Relaxed crystal structures

Tl2CO3 (C2/m), relaxed in r2SCAN:
{"group": "C2/m", "cell": {"a": 13.599, "b": 5.406, "c": 7.577, "beta": 128.57}, "sites": [["Tl", "4i", 0.4086, 0, 0.1237], ["Tl", "4i", 0.1334, 0, 0.4988], ["C", "4i", 0.1682, 0, 0.1361], ["O", "4i", 0.1712, 0, 0.9706], ["O", "8j", 0.1659, 0.2067, 0.2203]]}

Tl2C2O5 (C2), relaxed in r2SCAN:
{"group": "C2", "cell": {"a": 7.275, "b": 6.769, "c": 8.051, "beta": 127.38}, "sites": [["Tl", "4c", 0.1448, 0.393, 0.2712], ["C", "4c", -0.0153, 0.9186, 0.1419], ["O", "2a", 0, 0.0204, 0], ["O", "4c", 0.0816, 0.0071, 0.3133], ["O", "4c", -0.1311, 0.7647, 0.083]]}

Tl2CO3 (R32), relaxed in r2SCAN:
{"group": "R32", "cell": {"a": 5.19, "c": 16.47}, "sites": [["Tl", "6c", 0, 0, 0.2412], ["C", "3a", 0, 0, 0], ["O", "9d", 0.2484, 0, 0]]}

Tl2CO3·H2O (P1), relaxed in r2SCAN:
{"group": "P1", "cell": {"a": 5.704, "b": 5.888, "c": 5.422, "alpha": 111.52, "beta": 89.58, "gamma": 122.31}, "sites": [["Tl", "1a", 0.756, 0.512, 0.268], ["Tl", "1a", 0.164, 0.3573, 0.6417], ["C", "1a", -0.141, -0.0073, -0.0577], ["O", "1a", 0.1051, 0.0491, -0.0944], ["O", "1a", -0.2503, 0.0973, -0.1493], ["O", "1a", 0.7208, 0.8321, 0.0705], ["O", "1a", 0.2362, 0.7953, 0.1371], ["H", "1a", 0.4295, 0.8394, 0.1365], ["H", "1a", 0.2065, 0.8997, 0.0451]]}

Tl2CO3·H2O (Cm), relaxed in r2SCAN:
{"group": "Cm", "cell": {"a": 9.396, "b": 6.103, "c": 6.675, "beta": 136.2}, "sites": [["Tl", "2a", 0.208, 0, 0.664], ["Tl", "2a", 0.6783, 0, 0.8652], ["C", "2a", 0.0837, 0, 0.0491], ["O", "2a", 0.2264, 0, 0.0642], ["O", "4b", 1.0103, 0.1819, 1.047], ["O", "2a", 0.7936, 0, 0.3733], ["H", "4b", 0.1993, 0.3729, 0.2805]]}

Tl2CO3·H2O (C2), relaxed in r2SCAN:
{"group": "C2", "cell": {"a": 9.542, "b": 5.278, "c": 6.008, "beta": 121.87}, "sites": [["Tl", "4c", 0.7628, 0.067, 0.2906], ["C", "2a", 0, 0.0089, 0], ["O", "2a", 0, 0.2486, 0], ["O", "4c", 0.9174, 0.8794, 0.0788], ["O", "2b", 0, 0.5259, 0.5], ["H", "4c", 0.9788, 0.6365, 0.3556]]}

Tl2CO3 (Cm), relaxed in r2SCAN:
{"group": "Cm", "cell": {"a": 6.662, "b": 5.445, "c": 8.12, "beta": 128.68}, "sites": [["Tl", "2a", 0.747, 0, 0.242], ["Tl", "2a", 0.5172, 0, 0.6694], ["C", "2a", 0.0977, 0, 0.0042], ["O", "2a", 0.3233, 0, 0.1821], ["O", "4b", 0.9783, 0.205, 0.9149]]}

K2Tl4(CO3)3 (Cm), relaxed in r2SCAN:
{"group": "Cm", "cell": {"a": 6.827, "b": 16.644, "c": 7.622, "beta": 128.62}, "sites": [["Tl", "2a", 0.759, 0, 0.256], ["Tl", "4b", 0.7679, 0.3378, 0.2221], ["Tl", "2a", 0.5389, 0, 0.6503], ["K", "4b", 0.589, 0.3329, 0.6563], ["C", "2a", 0.1036, 0, -0.032], ["C", "4b", 0.1657, 0.3351, 0.0179], ["O", "2a", 0.3268, 0, 0.1554], ["O", "4b", 0.3823, 0.3339, 0.2151], ["O", "4b", 0.9885, 0.0672, 0.8753], ["O", "4b", 1.0627, 0.2699, 0.9062], ["O", "4b", 1.047, 0.4026, 0.9345]]}

Na2Tl4(CO3)3 (Cm), relaxed in r2SCAN:
{"group": "Cm", "cell": {"a": 6.712, "b": 17.15, "c": 6.939, "beta": 131.48}, "sites": [["Tl", "2a", 0.759, 0, 0.262], ["Tl", "4b", 0.7443, 0.3392, 0.259], ["Tl", "2a", 0.5025, 0, 0.6352], ["Na", "4b", 0.5677, 0.3292, 0.6783], ["C", "2a", 0.0886, 0, -0.0683], ["C", "4b", 0.1104, 0.3205, 0.0162], ["O", "2a", 0.3276, 0, 0.1526], ["O", "4b", 0.3418, 0.317, 0.2467], ["O", "4b", 0.9662, 0.0652, 0.8242], ["O", "4b", -0.0071, 0.2571, 0.8863], ["O", "4b", -0.0081, 0.3861, 0.918]]}

Na2Tl4(CO3)3 (Cm), relaxed in r2SCAN:
{"group": "Cm", "cell": {"a": 6.371, "b": 15.546, "c": 8.561, "beta": 128.16}, "sites": [["Tl", "2a", 0.775, 0, 0.252], ["Na", "4b", 0.6983, 0.3311, 0.1643], ["Tl", "2a", 0.5259, 0, 0.693], ["Tl", "4b", 0.5282, 0.3399, 0.6736], ["C", "2a", 0.1077, 0, 0.0074], ["C", "4b", 0.1222, 0.3267, 0.003], ["O", "2a", 0.3186, 0, 0.1893], ["O", "4b", 0.346, 0.3118, 0.1714], ["O", "4b", 0.9948, 0.0715, 0.9153], ["O", "4b", 0.979, 0.2643, 0.8822], ["O", "4b", 1.0235, 0.4041, 0.9501]]}

Na2Tl4(CO3)3 (Cm), relaxed in r2SCAN:
{"group": "Cm", "cell": {"a": 19.942, "b": 5.552, "c": 7.032, "beta": 129.87}, "sites": [["Tl", "2a", 0.247, 0, 0.24], ["Tl", "2a", 0.5715, 0, 0.1482], ["Tl", "2a", 0.9176, 0, 0.238], ["Tl", "2a", 0.1714, 0, 0.5972], ["Na", "2a", 0.5198, 0, 0.6075], ["Na", "2a", 0.8475, 0, 0.6291], ["C", "2a", 0.0176, 0, 0.8688], ["C", "2a", 0.3708, 0, -0.0437], ["C", "2a", 0.7012, 0, -0.0192], ["O", "2a", 0.0913, 0, 0.0902], ["O", "2a", 0.4464, 0, 0.1776], ["O", "2a", 0.7766, 0, 0.2006], ["O", "4b", 0.979, 0.2013, 0.7593], ["O", "4b", 0.3329, 0.2014, 0.8482], ["O", "4b", 0.662, 0.1997, 0.8716]]}

K2Tl4(CO3)3 (Cm), relaxed in r2SCAN:
{"group": "Cm", "cell": {"a": 20.602, "b": 5.546, "c": 7.532, "beta": 127.11}, "sites": [["Tl", "2a", 0.255, 0, 0.245], ["Tl", "2a", 0.5879, 0, 0.1974], ["Tl", "2a", 0.9272, 0, 0.2435], ["Tl", "2a", 0.2023, 0, 0.6646], ["K", "2a", 0.5399, 0, 0.6457], ["K", "2a", 0.8627, 0, 0.6563], ["C", "2a", 0.0469, 0, 0.9619], ["C", "2a", 0.3872, 0, 0.0108], ["C", "2a", 0.7269, 0, 0.0215], ["O", "2a", 0.1169, 0, 0.1552], ["O", "2a", 0.4588, 0, 0.1979], ["O", "2a", 0.7955, 0, 0.2177], ["O", "4b", 0.0111, 0.2015, 0.8671], ["O", "4b", 0.3502, 0.2011, 0.9173], ["O", "4b", 0.6913, 0.2011, 0.9241]]}
